Relaxed surfaces of BaLa3Ru7IrB8 (P-1)

Miller indices refer to the conventional cell with roughly a = 5.7 Å, b = 6.1 Å, c = 19.3 Å, alpha = 95.1°, beta = 90.2°, gamma = 72.0°. A slab's termination, or an adsorbate's site, needn't be the most stable one. Unless it was free, the lattice is the bulk crystal's, which may come from another functional.

A (001) slab with Ba2 beyond the crystal's formula (B16Ba4Ir2La6Ru14), relaxed in r2SCAN:
42
Lattice="5.67 0 0 1.8521 5.7754 0 0 0 35.6328" pbc="T T F"
Ba 3.294 5.095 7.958
Ba 5.978 2.733 8.944
B 4.372 0.153 9.606
Ir 3.083 1.685 9.672
B 3.422 3.524 10.556
Ru 2.069 5.179 10.769
Ru 4.883 4.973 10.917
B 1.689 0.869 11.087
Ru 2.096 2.707 12.039
B 6.409 4.339 12.235
La 4.934 1.675 12.571
La 3.974 5.18 13.788
B 2.511 2.475 14.085
Ru 6.824 4.124 14.267
B 5.341 0.181 15.243
Ru 3.996 1.854 15.438
Ru 1.159 1.652 15.54
B 5.478 3.325 15.722
Ru 5.863 5.148 16.701
B 2.654 1.029 16.888
La 3.038 4.114 17.241
La 5.896 1.847 18.392
B 6.28 4.931 18.744
Ru 3.071 0.813 18.932
B 3.456 2.636 19.911
Ru 2.105 4.308 20.093
Ru 4.938 4.106 20.195
B 1.74 0.004 20.39
Ru 2.109 1.836 21.366
B 6.422 3.485 21.547
La 4.96 0.78 21.845
La 4 4.285 23.062
B 2.524 1.621 23.398
Ru 1.168 3.253 23.594
B 7.244 5.092 24.546
Ru 4.05 0.988 24.716
Ru 1.194 0.781 24.864
B 5.512 2.436 25.077
B 2.71 0.032 26.027
Ir 5.85 4.275 25.961
Ba 2.956 3.228 26.689
Ba 5.639 0.865 27.675

A (001) slab with B6Ba5IrLa3Ru7 beyond the crystal's formula (B62Ba12Ir8La24Ru56), relaxed in r2SCAN:
162
Lattice="6.0651 0 0 2.6022 10.7984 0 0 0 54.3798" pbc="T T F"
Ba 4.212 3.721 7.921
Ba 2.748 9.031 8.141
Ba 7.147 5.917 8.933
Ba 2.801 0.388 9.079
B 5.879 1.246 9.636
Ir 0.861 2.96 9.661
Ir 4.985 7.908 10.027
B 2.737 3.304 10.475
B 6.854 8.608 10.573
Ru 3.93 5.125 10.687
Ru 8.079 10.426 10.811
Ru 4.515 2.32 10.893
B 5.724 4.069 11.053
Ru 2.583 7.672 11.08
B 3.851 9.375 11.119
Ru 1.554 4.239 12.003
Ru 5.74 9.609 12.065
B 4.27 0.66 12.218
B 2.733 5.944 12.274
La 1.339 1.231 12.544
La 5.695 6.521 12.645
La 4.398 3.213 13.751
La 2.678 8.576 13.792
B 1.367 3.773 14.061
B 5.738 9.169 14.107
Ru 4.255 0.181 14.244
Ru 2.564 5.533 14.298
B 6.118 0.382 15.218
B 4.412 5.758 15.273
Ru 1.237 2.162 15.412
Ru 5.599 7.567 15.455
Ru 4.512 10.204 15.523
Ru 6.266 4.8 15.555
B 3.088 1.207 15.711
B 7.446 6.59 15.743
Ru 4.948 1.397 16.684
Ru 3.237 6.79 16.712
B 6.139 3.179 16.888
B 4.378 8.6 16.887
La 3.118 3.758 17.249
La 7.437 9.177 17.234
La 1.818 0.362 18.396
La 6.164 5.75 18.415
B 4.855 0.937 18.732
B 3.156 6.333 18.751
Ru 6.04 2.718 18.923
Ru 4.311 8.136 18.929
B 1.836 2.933 19.892
B 6.17 8.335 19.896
Ru 3.021 4.731 20.103
Ru 7.352 10.133 20.093
Ru 3.685 1.971 20.201
Ru 1.956 7.37 20.195
B 4.871 3.756 20.386
B 3.139 9.161 20.385
Ru 6.734 3.954 21.349
Ru 5.003 9.364 21.352
B 3.558 0.363 21.547
B 1.813 5.764 21.543
La 0.546 0.926 21.883
La 4.877 6.33 21.879
La 3.581 2.915 23.088
La 7.911 8.316 23.082
B 6.637 3.481 23.377
B 4.903 8.881 23.376
Ru 1.751 5.295 23.587
Ru 6.089 10.694 23.591
B 5.333 0.077 24.556
B 3.599 5.477 24.554
Ru 6.498 1.823 24.701
Ru 4.764 7.222 24.699
Ru 5.448 4.462 24.805
Ru 3.719 9.861 24.807
B 2.285 0.865 25.016
B 6.616 6.265 25.014
Ir 4.128 1.139 26.052
Ir 2.394 6.539 26.051
B 5.299 2.871 26.191
B 3.57 8.27 26.192
Ba 2.202 3.523 26.646
Ba 6.537 8.921 26.648
Ba 0.919 0.159 27.734
Ba 5.251 5.56 27.732
B 3.888 0.811 28.188
B 2.154 6.211 28.187
Ir 5.059 2.544 28.327
Ir 3.329 7.942 28.329
B 0.837 2.817 29.363
B 5.172 8.216 29.366
Ru 2.005 4.62 29.573
Ru 6.341 10.019 29.575
Ru 2.689 1.86 29.679
Ru 7.025 7.259 29.681
B 3.853 3.606 29.824
B 8.19 9.004 29.826
Ru 5.7 3.787 30.788
Ru 3.973 9.186 30.792
B 2.549 0.201 31.002
B 6.885 5.6 31.004
La 5.606 0.767 31.292
La 3.878 6.165 31.297
La 2.576 2.756 32.497
La 6.912 8.151 32.501
B 5.629 3.319 32.832
B 3.911 8.717 32.837
Ru 6.786 5.117 33.028
Ru 5.055 10.527 33.031
B 2.585 5.32 33.994
B 6.918 10.725 33.993
Ru 5.502 1.712 34.178
Ru 3.768 7.111 34.184
Ru 4.437 4.348 34.287
Ru 2.703 9.75 34.276
B 1.286 0.749 34.488
B 5.619 6.146 34.484
Ru 3.147 0.964 35.457
Ru 7.478 6.345 35.451
B 4.331 2.746 35.647
B 2.568 8.148 35.628
La 1.304 3.321 35.984
La 5.625 8.731 35.965
La 4.352 5.304 37.146
La 2.605 10.723 37.131
B 3.048 0.503 37.492
B 7.411 5.881 37.492
Ru 4.238 2.285 37.696
Ru 2.487 7.691 37.668
B 4.343 7.891 38.637
B 6.099 2.475 38.669
Ru 5.523 9.681 38.825
Ru 1.212 4.277 38.856
Ru 6.19 6.914 38.924
Ru 1.885 1.521 38.968
B 7.377 8.723 39.106
B 3.069 3.3 39.161
Ru 4.932 3.502 40.136
Ru 3.16 8.948 40.082
B 6.051 5.312 40.272
B 4.356 10.708 40.319
La 4.788 0.47 40.629
La 3.045 5.905 40.588
La 6.094 7.96 41.735
La 1.783 2.452 41.836
B 2.99 8.537 42.106
B 4.917 3.022 42.162
Ru 6.049 4.872 42.315
Ru 4.17 10.242 42.377
B 1.873 5.106 43.261
Ru 3.141 6.809 43.299
B 6.065 10.412 43.327
Ru 4.672 1.363 43.487
Ru 3.71 4.055 43.569
Ru 7.859 9.356 43.692
B 4.935 5.873 43.806
B 0.384 0.378 43.905
Ir 6.804 6.573 44.353
Ir 2.26 0.723 44.719
B 3.308 2.436 44.744
Ba 6.385 3.295 45.301
Ba 4.642 8.564 45.447
Ba 2.976 5.45 46.239
Ba 7.577 10.76 46.458

A (001) slab with Ba4Ir2 beyond the crystal's formula (B32Ba8Ir6La12Ru28), relaxed in r2SCAN:
86
Lattice="6.0651 0 0 2.6022 10.7984 0 0 0 36.8218" pbc="T T F"
Ir 4.341 7.01 8.2
Ba 4.128 3.901 8.418
Ba 2.277 9.169 8.443
Ba 7.127 5.903 9.393
Ba 2.651 0.534 9.53
B 4.028 6.562 10.123
B 5.795 1.25 10.21
Ir 0.771 2.966 10.287
Ir 5.159 8.361 10.309
B 2.643 3.208 11.135
B 6.991 8.575 11.209
Ru 3.812 4.958 11.408
Ru 8.146 10.376 11.366
Ru 4.459 2.225 11.501
Ru 2.763 7.629 11.506
B 5.651 4.014 11.704
B 3.931 9.427 11.678
Ru 1.457 4.222 12.654
Ru 5.799 9.643 12.661
B 4.351 0.612 12.841
B 2.636 6.001 12.839
La 5.702 6.598 13.109
La 1.342 1.208 13.151
La 4.396 3.189 14.372
La 2.666 8.589 14.359
B 1.383 3.747 14.686
B 5.723 9.146 14.681
Ru 4.273 0.159 14.878
Ru 2.54 5.554 14.871
B 6.131 0.364 15.842
B 4.401 5.763 15.833
Ru 1.248 2.153 16.042
Ru 5.582 7.55 16.031
Ru 6.253 4.792 16.131
Ru 4.522 10.188 16.128
B 3.098 1.189 16.325
B 7.432 6.59 16.32
Ru 4.954 1.393 17.3
Ru 3.224 6.789 17.297
B 6.125 3.192 17.486
B 4.393 8.582 17.481
La 3.117 3.765 17.834
La 7.446 9.16 17.828
La 1.824 0.346 18.988
La 6.162 5.75 18.994
B 4.881 0.92 19.336
B 3.15 6.328 19.34
Ru 6.052 2.718 19.522
Ru 4.319 8.121 19.525
B 1.843 2.923 20.496
B 6.176 8.32 20.502
Ru 3.021 4.722 20.694
Ru 7.356 10.118 20.691
Ru 3.693 1.958 20.78
Ru 1.961 7.36 20.791
B 4.875 3.748 20.98
B 3.142 9.147 20.988
Ru 6.733 3.953 21.944
Ru 5.003 9.356 21.951
B 3.558 0.365 22.135
B 1.82 5.764 22.141
La 0.545 0.923 22.449
La 4.877 6.321 22.462
La 3.599 2.903 23.67
La 7.906 8.313 23.712
B 6.655 3.5 23.98
B 4.907 8.909 23.982
Ru 1.744 5.267 24.161
Ru 6.086 10.689 24.167
B 5.355 0.097 25.118
B 3.612 5.483 25.144
Ru 0.481 1.886 25.321
Ru 4.781 7.281 25.315
Ru 3.731 9.952 25.414
Ru 5.462 4.534 25.456
B 6.617 6.335 25.613
B 2.297 0.903 25.686
Ir 4.17 1.146 26.535
Ir 2.384 6.549 26.513
B 5.211 2.861 26.612
B 3.515 8.348 26.699
Ba 2.29 3.578 27.291
Ba 6.481 9.007 27.429
Ba 0.813 0.211 28.404
Ba 5.266 5.741 28.379
Ir 3.202 7.9 28.621
